Relaxed crystal structures

Ba12Al14O33 (I-4), relaxed in r2SCAN:
{"group": "I-4", "cell": {"a": 12.672, "c": 12.633}, "sites": [["Ba", "4e", 0, 0, 0.3149], ["Ba", "4f", 0, 0.5, 0.5291], ["Ba", "8g", 0.0966, 0.2362, 0.1101], ["Ba", "8g", 0.1471, 0.7681, 0.6183], ["Al", "2a", 0, 0, 0], ["Al", "2c", 0, 0.5, 0.25], ["Al", "8g", 0.0082, 0.7636, 0.8533], ["Al", "8g", 0.0212, 0.7275, 0.3853], ["Al", "8g", 0.1274, 0.2535, 0.6214], ["O", "2b", 0, 0, 0.5], ["O", "8g", 0.0371, 0.2171, 0.7218], ["O", "8g", 0.0452, 0.2864, 0.5111], ["O", "8g", 0.0207, 0.8868, 0.9201], ["O", "8g", 0.0467, 0.5974, 0.3396], ["O", "8g", 0.0744, 0.3188, 0.9235], ["O", "8g", 0.055, 0.2008, 0.2988], ["O", "8g", 0.1391, 0.7108, 0.8432], ["O", "8g", 0.1503, 0.7818, 0.407]]}

Ca12Ga14O33 (I-4), relaxed in r2SCAN:
{"group": "I-4", "cell": {"a": 12.294, "c": 12.156}, "sites": [["Ca", "4e", 0, 0, 0.3253], ["Ca", "4f", 0, 0.5, 0.512], ["Ca", "8g", 0.1145, 0.2484, 0.1243], ["Ca", "8g", 0.1327, 0.7525, 0.6232], ["Ga", "2a", 0, 0, 0], ["Ga", "2c", 0, 0.5, 0.25], ["Ga", "8g", 0.0163, 0.7694, 0.8591], ["Ga", "8g", 0.0169, 0.7323, 0.3929], ["Ga", "8g", 0.1256, 0.2498, 0.6271], ["O", "2b", 0, 0, 0.5], ["O", "8g", 0.0322, 0.1831, 0.7219], ["O", "8g", 0.0328, 0.315, 0.5301], ["O", "8g", 0.0702, 0.894, 0.9226], ["O", "8g", 0.0643, 0.595, 0.3445], ["O", "8g", 0.0678, 0.3206, 0.9389], ["O", "8g", 0.0724, 0.1915, 0.307], ["O", "8g", 0.1506, 0.7146, 0.8079], ["O", "8g", 0.1567, 0.7763, 0.4346]]}

Ca12Al14O33 (I-4), relaxed in r2SCAN:
{"group": "I-4", "cell": {"a": 12.002, "c": 11.903}, "sites": [["Ca", "4e", 0, 0, 0.3213], ["Ca", "4f", 0, 0.5, 0.5144], ["Ca", "8g", 0.1113, 0.2468, 0.1227], ["Ca", "8g", 0.1352, 0.7543, 0.6232], ["Al", "2a", 0, 0, 0], ["Al", "2c", 0, 0.5, 0.25], ["Al", "8g", 0.0165, 0.7692, 0.8567], ["Al", "8g", 0.0181, 0.7304, 0.3925], ["Al", "8g", 0.1259, 0.2504, 0.6256], ["O", "2b", 0, 0, 0.5], ["O", "8g", 0.0353, 0.192, 0.7232], ["O", "8g", 0.0373, 0.308, 0.5249], ["O", "8g", 0.0593, 0.8932, 0.9207], ["O", "8g", 0.058, 0.5972, 0.3411], ["O", "8g", 0.0675, 0.3181, 0.9364], ["O", "8g", 0.0691, 0.1938, 0.3068], ["O", "8g", 0.1473, 0.7114, 0.816], ["O", "8g", 0.1534, 0.7797, 0.4273]]}
